Relaxed surfaces of CaRhO3 (Pnma)

Miller indices refer to the conventional cell with roughly a = 5.6 Å, b = 7.6 Å, c = 5.3 Å. A slab's termination, or an adsorbate's site, needn't be the most stable one. Unless it was free, the lattice is the bulk crystal's, which may come from another functional.

A (131) slab (20 Ca, 60 O and 20 Rh atoms, net moment 20 μB), relaxed in r2SCAN with the first 42 atoms held:
100
Lattice="7.6929 0 0 3.2454 13.8142 0 0 0 26.7381" pbc="T T F"
O 7.457 2.707 11.193
O 5.37 12.138 11.335
Rh 3.446 12.71 11.429
Rh 7.292 12.71 11.429
O 9.214 13.283 11.523
O 4.172 6.038 11.747
O 3.882 8.9 11.666
Ca 1.828 1.815 11.783
Ca 5.54 1.698 11.861
O 1.922 4.339 11.925
O 6.974 8.236 12.104
O 7.818 10.908 12.148
Rh 3.846 4.201 12.489
Rh 7.693 4.201 12.489
O 3.121 11.308 12.829
O 0.719 0.166 12.873
O 5.771 4.063 13.052
Ca 2.152 6.705 13.116
O 3.521 2.364 13.23
Ca 5.865 6.587 13.194
O 7.057 13.317 13.311
O 9.417 8.933 13.454
Rh 3.646 9.506 13.548
Rh 7.493 9.506 13.548
O 5.568 10.079 13.642
O 7.929 5.695 13.784
O 8.218 2.834 13.865
Ca 9.12 12.425 13.901
O 5.969 1.135 14.043
Ca 5.14 12.307 13.979
O 3.327 5.032 14.222
O 4.172 7.704 14.266
Rh 4.047 0.997 14.607
Rh 7.893 0.997 14.607
O 7.167 8.104 14.947
O 8.012 10.776 14.991
O 2.125 0.859 15.171
Ca 6.199 3.501 15.235
Ca 2.219 3.383 15.313
O 3.121 12.974 15.349
O 3.41 10.113 15.43
O 5.771 5.729 15.572
O 3.688 12.267 7.654
O 3.47 0.874 7.921
O 9.255 10.766 7.858
Rh 3.457 10.596 8.444
O 7.352 3.929 8.638
Rh 7.515 10.499 8.59
O 5.535 10.604 8.786
Ca 9.522 13.147 8.808
Ca 5.42 13.019 8.934
O 5.798 1.574 9.139
O 3.474 5.939 9.078
O 3.273 8.801 9.058
Rh 3.817 1.947 9.322
O 7.963 8.839 9.297
Rh 7.655 2.24 9.355
O 1.936 2.655 9.464
O 7.541 12.192 9.501
Ca 5.499 5.016 9.633
Ca 1.597 4.905 9.759
O 5.618 7.47 9.786
O 0.462 0.322 9.962
O 2.807 11.424 10.078
Rh 3.695 7.355 10.297
Rh 7.48 7.405 10.441
O 4.334 3.358 10.674
O 3.488 0.687 10.765
O 1.755 7.196 10.902
Ca 5.718 9.91 11.022
O 7.205 5.544 11.054
Ca 9.499 9.664 11.117
Rh 3.843 6.304 15.681
Rh 7.696 6.33 15.659
O 4.285 2.548 15.816
O 1.932 6.92 15.776
O 7.744 13.44 16.028
Ca 5.388 9.037 16.086
Ca 9.097 9.093 16.199
O 5.497 11.827 16.236
O 8.274 4.556 16.328
O 7.423 1.836 16.41
Rh 7.436 11.541 16.645
Rh 3.543 11.706 16.73
O 3.621 4.866 17.165
Ca 2.416 0.289 17.346
O 4.155 7.453 17.264
O 9.354 11.458 17.268
Ca 6.211 0.19 17.433
O 7.597 7.067 17.465
O 7.092 9.936 17.451
O 2.139 2.546 17.624
Rh 4.11 2.942 17.697
Rh 7.956 3.267 17.771
O 5.974 3.614 17.937
Ca 5.722 5.896 17.932
Ca 1.879 6.049 17.959
O 3.772 13.015 18.064
O 4.394 1.237 18.418
O 8.342 4.45 19.105

A (031) slab (20 Ca, 60 O and 20 Rh atoms, net moment 20 μB), relaxed in r2SCAN:
100
Lattice="5.5796 0 0 0 17.6203 0 0 0 26.4689" pbc="T T F"
O 4.064 15.458 7.884
O 0.85 16.081 8.054
Rh 2.619 16.485 8.061
O 0.182 2.105 8.224
Ca 2.418 2.618 8.227
O 1.762 7.216 8.314
O 2.646 10.963 8.304
Ca 0.41 11.391 8.312
O 4.309 6.814 8.532
O 1.22 4.585 8.697
Rh 2.828 5.792 8.775
O 1.698 13.525 8.846
Rh 5.473 14.538 8.814
O 2.968 0.517 8.898
O 3.907 4.102 8.97
O 5.443 9.378 9.074
O 4.512 12.855 9.144
Ca 3.171 8.894 9.163
Ca 5.3 0.202 9.322
Rh 0.009 3.352 9.657
Rh 2.798 12.141 9.773
Ca 0.334 6.699 10.102
O 1.706 2.545 10.492
O 1.084 11.386 10.568
Ca 2.434 15.274 10.634
O 4.514 1.992 10.748
O 2.53 5.961 10.665
O 0.173 14.769 10.738
O 3.868 10.773 10.842
Rh 2.816 0.877 10.919
Rh 5.563 9.715 10.927
O 1.702 8.661 10.977
O 1.154 17.345 10.993
O 3.975 16.875 11.145
O 5.423 4.649 11.191
O 4.469 8.07 11.233
O 2.962 13.296 11.42
Ca 3.19 3.953 11.549
Ca 5.197 12.758 11.663
Rh 2.786 7.363 12.037
Rh 5.572 16.149 12.129
Ca 0.375 1.826 12.524
Ca 2.409 10.636 12.604
O 1.101 6.643 12.844
O 2.596 1.198 12.884
O 0.159 10.064 12.909
O 1.71 15.391 12.96
Rh 0.011 4.992 13.11
O 3.893 6.049 13.078
O 1.66 3.823 13.238
O 4.45 14.869 13.231
O 1.103 12.643 13.391
Rh 2.8 13.699 13.359
O 4.5 3.301 13.509
O 2.948 8.628 13.56
O 3.891 12.049 13.625
O 5.386 17.493 13.585
Ca 5.199 8.055 13.864
Ca 3.165 16.866 13.945
Rh 2.782 2.543 14.34
Rh 5.576 11.328 14.432
Ca 2.407 5.933 14.806
Ca 0.4 14.739 14.92
O 0.172 5.396 15.049
O 1.679 10.621 15.236
O 1.186 1.816 15.324
O 2.633 14.042 15.277
O 3.944 1.346 15.476
Rh 2.774 8.976 15.542
O 4.492 10.03 15.492
Rh 0.026 0.194 15.55
O 1.079 7.919 15.627
O 2.963 3.922 15.731
O 1.724 16.699 15.721
Ca 5.224 3.418 15.835
O 5.32 12.73 15.804
O 3.874 7.305 15.901
O 4.496 16.147 15.977
Ca 3.124 11.992 16.367
Rh 0.008 6.551 16.696
Rh 2.799 15.34 16.812
Ca 2.511 0.869 17.147
O 1.723 5.836 17.325
Ca 0.381 9.797 17.306
O 2.653 9.313 17.395
O 1.117 14.589 17.499
O 0.178 0.554 17.571
O 4.487 5.167 17.623
Rh 2.683 4.153 17.655
Rh 0.039 12.899 17.694
O 4.01 14.106 17.772
O 1.519 11.877 17.937
Ca 3.2 7.301 18.157
O 5.435 7.728 18.165
O 4.552 11.476 18.155
Ca 5.208 16.074 18.242
O 2.972 16.586 18.245
Rh 5.409 2.206 18.408
O 3.64 2.611 18.415
O 1.274 3.233 18.585

A (211) slab (20 Ca, 60 O and 20 Rh atoms, net moment 18 μB), relaxed in r2SCAN with the first 38 atoms held:
100
Lattice="9.2782 0 0 3.2321 10.333 0 0 0 26.6925" pbc="T T F"
O 8.127 4.01 11.216
Ca 4.74 6.601 11.301
Rh 9.383 2.477 11.541
Rh 10.999 7.644 11.541
Ca 7.979 8.687 11.78
O 1.36 0.944 11.865
O 7.263 6.537 12.138
O 2.971 9.043 12.206
O 5.999 0.627 12.36
Ca 6.363 3.13 12.389
O 1.355 3.666 12.535
O 2.624 6.219 12.633
Rh 3.232 4.307 12.715
Rh 4.848 9.474 12.715
O 3.84 2.396 12.796
O 5.109 4.949 12.894
Ca 9.379 5.485 13.04
O 9.743 7.988 13.069
O 6.725 9.905 13.223
O 8.479 2.078 13.291
O 5.104 7.67 13.564
Ca 10.995 10.261 13.649
Rh 4.744 0.971 13.889
Rh 6.36 6.137 13.889
Ca 1.724 2.014 14.128
O 7.615 4.604 14.213
O 4.24 10.197 14.486
O 5.995 2.37 14.554
O 2.976 4.287 14.708
Ca 3.34 6.79 14.737
O 7.611 7.326 14.883
O 8.879 9.879 14.981
Rh 7.871 2.801 15.063
O 10.095 6.056 15.144
Rh 9.487 7.967 15.063
O 11.364 8.609 15.242
O 3.488 1.315 15.417
Ca 6.356 9.145 15.389
O 9.623 2.3 7.134
O 5.956 3.79 7.756
Ca 6.384 6.058 7.811
O 10.76 6.743 7.783
O 11.935 9.099 7.938
O 3.902 5.517 8.126
Rh 3.239 7.368 8.127
O 5.184 8 8.105
Rh 1.711 1.948 8.181
O 3.435 2.658 8.304
Ca 9.642 8.586 8.341
O 6.524 0.632 8.526
O 8.404 5.098 8.643
Ca 7.806 2.813 8.708
Rh 4.716 3.987 9.137
O 1.913 0.377 9.161
Rh 6.307 9.097 9.204
Ca 1.613 5.068 9.28
O 7.632 7.601 9.308
O 1.011 2.892 9.769
O 5.972 5.381 9.892
O 3.052 7.367 10.043
Ca 3.254 9.822 10.083
O 4.35 0.003 10.183
Rh 6.193 0.673 10.337
O 5.56 2.573 10.294
Rh 7.891 5.771 10.347
O 8.111 1.349 10.492
O 10.094 9.076 10.451
Ca 3.176 1.87 10.742
O 3.443 4.34 10.676
O 9.756 6.23 10.847
O 5.525 8.693 10.976
O 9.746 3.224 15.601
O 5.517 5.74 15.682
Ca 4.697 3.592 15.92
O 8.156 1.036 15.995
Rh 1.703 4.629 16.235
Rh 3.331 9.776 16.261
Ca 8.008 5.648 16.431
O 4.668 8.267 16.704
O 2.96 6.04 16.81
O 7.35 3.55 16.867
Ca 6.526 0.065 17.097
O 9.179 8.023 17.086
O 2.562 3.199 17.341
O 1.333 0.649 17.399
Rh 3.21 1.355 17.39
O 5.148 1.87 17.522
Rh 4.801 6.375 17.51
Ca 9.414 2.634 17.778
O 9.842 5.032 17.764
Rh 7.573 8.291 18.02
O 11.66 9.411 18.011
O 4.99 4.531 18.151
O 6.573 6.802 18.299
Ca 11.025 7.094 18.266
O 7.008 10.014 18.338
Rh 6.258 3.161 18.453
Ca 4.485 9.169 18.807
O 3.924 7.043 19.078
O 7.648 2.526 19.37

A (221) slab (20 Ca, 60 O and 20 Rh atoms, net moment 18 μB), relaxed in r2SCAN with the first 39 atoms held:
100
Lattice="9.4429 0 0 3.2968 11.509 0 0 0 25.984" pbc="T T F"
O 7.798 2.231 10.934
Ca 3.175 2.698 10.987
Rh 10.868 5.551 11.293
Rh 7.794 11.305 11.293
Ca 9.117 8.404 11.6
O 4.494 8.871 11.653
O 11.2 9.361 11.695
O 9.551 4.174 11.936
O 5.466 3.425 12.124
Ca 4.823 11.069 12.099
Rh 9.219 2.233 12.329
O 2.846 4.545 12.26
O 5.178 6.23 12.294
Rh 6.146 7.988 12.329
O 7.115 9.746 12.365
O 9.446 11.431 12.398
O 3.529 1.042 12.535
Ca 7.469 4.907 12.56
O 8.887 0.293 12.723
O 10.535 6.614 12.964
O 7.798 7.105 13.005
Ca 3.175 7.572 13.058
Rh 4.498 4.67 13.365
Rh 10.868 10.425 13.365
Ca 5.82 1.769 13.671
O 1.197 2.236 13.724
O 7.903 2.727 13.766
O 9.551 9.048 14.007
Ca 1.526 4.434 14.17
O 5.466 8.299 14.195
O 2.846 9.419 14.331
Rh 2.849 1.353 14.401
O 3.818 3.111 14.436
Rh 9.219 7.108 14.401
O 5.178 11.104 14.365
O 6.15 4.796 14.47
O 3.529 5.916 14.606
Ca 7.469 9.781 14.631
O 8.887 5.167 14.794
O 2.704 5.231 7.09
O 7.811 10.536 7.534
Ca 5.023 1.19 7.99
O 8.819 5.351 8.035
O 9.654 1.515 8.158
O 8.469 8.008 8.213
O 10.223 11.442 8.213
Rh 2.994 4.001 8.305
Rh 9.366 9.816 8.334
Ca 10.8 6.721 8.369
O 6.683 2.812 8.514
O 2.871 2.063 8.609
O 4.39 8.28 8.922
O 11.066 8.922 8.895
Ca 6.44 9.3 8.916
Rh 7.958 6.419 9.25
Rh 1.396 0.788 9.266
Ca 8.931 3.424 9.283
O 4.457 4.09 9.582
O 1.619 4.428 9.624
O 3.509 10.878 10.027
Ca 4.897 6.274 10.084
O 8.734 10.013 10.119
O 6.16 11.212 10.117
O 5.157 1.352 10.219
Rh 6.114 3.126 10.239
Rh 3.116 8.896 10.177
O 7.094 4.915 10.269
O 9.559 6.645 10.312
O 6.84 7.642 10.438
Ca 7.524 0.022 10.473
O 2.743 6.884 10.487
O 1.13 1.786 10.917
O 4.505 0.413 15.008
Ca 9.265 0.86 15.068
O 10.524 11.426 15.124
Rh 4.531 9.566 15.431
Rh 7.534 3.771 15.459
Ca 5.758 6.596 15.801
O 7.857 7.569 15.841
O 6.188 2.374 15.899
O 10.575 7.153 15.927
O 2.258 1.784 16.247
Ca 11.127 9.416 16.291
Rh 2.883 6.314 16.43
Rh 5.76 0.524 16.47
O 3.788 8.054 16.496
O 6.272 9.667 16.621
O 8.809 2.821 16.653
O 3.679 10.806 16.715
Rh 1.138 3.129 16.829
Ca 4.437 3.309 16.782
O 7.053 4.856 16.922
O 9.002 10.217 17.123
O 1.805 4.788 17.248
Ca 9.041 5.877 17.16
O 4.327 5.51 17.278
Rh 7.892 8.694 17.427
Ca 2.457 0.019 17.602
O 4.52 1.167 17.762
O 8.576 7.576 18.632

A (130) slab (20 Ca, 60 O and 20 Rh atoms, net moment 15.9 μB), relaxed in r2SCAN with the first 39 atoms held:
100
Lattice="5.2961 0 0 0 18.3908 0 0 0 27.0143" pbc="T T F"
Rh 0 1.923 11.318
Rh 2.648 11.118 11.318
O 3.664 3.088 11.415
Ca 2.746 7.461 11.746
O 1.632 12.819 11.658
O 3.196 16.807 11.815
O 0.548 7.968 11.976
Ca 0.097 17.314 12.045
O 4.28 11.957 12.133
O 1.016 3.297 12.376
Rh 2.648 4.462 12.473
Rh 0 13.657 12.473
O 4.28 5.627 12.57
O 1.016 15.358 12.814
Ca 5.199 10 12.901
O 4.748 0.956 12.97
O 2.1 10.507 13.132
Ca 2.551 1.463 13.201
O 3.664 14.496 13.288
O 1.632 5.836 13.532
Rh 0 7.001 13.629
Rh 2.648 16.196 13.629
O 3.664 8.166 13.726
O 1.632 17.897 13.97
O 3.196 3.495 14.126
Ca 2.746 12.539 14.057
O 0.548 13.046 14.288
Ca 0.097 4.002 14.357
O 4.28 17.035 14.444
O 1.016 8.375 14.687
Rh 0 0.345 14.785
Rh 2.648 9.54 14.785
O 4.28 10.705 14.882
O 1.016 2.045 15.125
Ca 5.199 15.078 15.213
O 4.748 6.034 15.282
O 2.1 15.585 15.443
Ca 2.551 6.541 15.512
O 3.664 1.183 15.599
O 5.111 2.252 7.041
Rh 5.223 3.799 7.943
O 1.129 5.211 7.994
O 0.225 13.934 8.126
Ca 5.277 0.255 8.207
O 2.198 0.338 8.442
O 4.893 9.318 8.467
Ca 2.637 9.638 8.794
O 3.662 4.323 8.85
O 3.895 16.689 8.86
Rh 2.558 5.971 9.028
Rh 5.235 15.385 9.089
O 1.667 7.698 9.392
Ca 2.711 2.274 9.544
O 3.009 11.75 9.526
O 0.582 2.917 9.603
O 4.23 6.85 9.831
Ca 5.253 12.135 9.752
Rh 5.293 8.511 10.088
O 1.204 16.398 10.084
Rh 2.668 17.762 10.067
O 4.301 0.586 10.19
O 1.021 10.254 10.493
O 4.733 14.228 10.642
Ca 5.172 4.915 10.697
O 2.04 5.442 10.848
O 3.654 9.397 10.932
Ca 2.581 14.725 11.05
O 1.644 0.714 11.183
Rh 2.609 2.908 15.921
O 1.645 10.893 15.878
Rh 0.002 12.069 15.928
O 3.661 13.222 16.056
O 1.597 4.627 16.263
Ca 2.817 17.551 16.346
O 3.288 8.596 16.435
Ca 0.125 9.208 16.622
O 0.616 18.195 16.586
O 4.225 3.753 16.804
O 1.027 13.433 16.95
Rh 2.614 14.581 17.134
Rh 5.28 5.468 17.155
O 4.32 15.652 17.259
O 0.997 7.194 17.367
Ca 5.155 1.823 17.528
O 1.995 2.373 17.75
O 4.95 11.262 17.656
Ca 2.685 11.577 17.804
O 3.538 6.272 17.88
Rh 2.584 7.998 18.145
Rh 0.103 17.149 18.137
O 1.535 15.868 18.275
O 3.693 17.93 18.579
Ca 2.812 4.31 18.659
Ca 5.207 14.006 18.696
O 0.48 4.853 18.798
O 2.999 13.604 18.783
Rh 2.654 1.067 19.045
O 2.44 9.52 19.028
O 0.997 0.179 19.155
O 3.89 2.332 19.53
